Relaxed crystal structures

Pd4Au3Ga (I4/mmm), relaxed in r2SCAN:
{"group": "I4/mmm", "cell": {"a": 4.171, "c": 14.504}, "sites": [["Pd", "8g", 0, 0.5, 0.1184], ["Au", "2a", 0, 0, 0], ["Au", "4e", 0, 0, 0.2492], ["Ga", "2b", 0, 0, 0.5]]}

YPd5Ga2 (I4/mmm), relaxed in r2SCAN:
{"group": "I4/mmm", "cell": {"a": 4.124, "c": 14.904}, "sites": [["Y", "2a", 0, 0, 0], ["Pd", "2b", 0, 0, 0.5], ["Pd", "8g", 0, 0.5, 0.1433], ["Ga", "4e", 0, 0, 0.2542]]}

Pd5Au2Ga (I4/mmm), relaxed in r2SCAN:
{"group": "I4/mmm", "cell": {"a": 4.028, "c": 15.187}, "sites": [["Pd", "2a", 0, 0, 0], ["Pd", "8g", 0, 0.5, 0.1173], ["Au", "4e", 0, 0, 0.2498], ["Ga", "2b", 0, 0, 0.5]]}

Pd3AuGa4 (R3), relaxed in r2SCAN:
{"group": "R3", "cell": {"a": 7.001, "c": 8.603}, "sites": [["Pd", "9b", 0.0242, 0.7581, 0], ["Au", "3a", 0, 0, 0.5231], ["Ga", "3a", 0, 0, 0.2167], ["Ga", "9b", 0.1017, 0.4009, 0.4412]]}
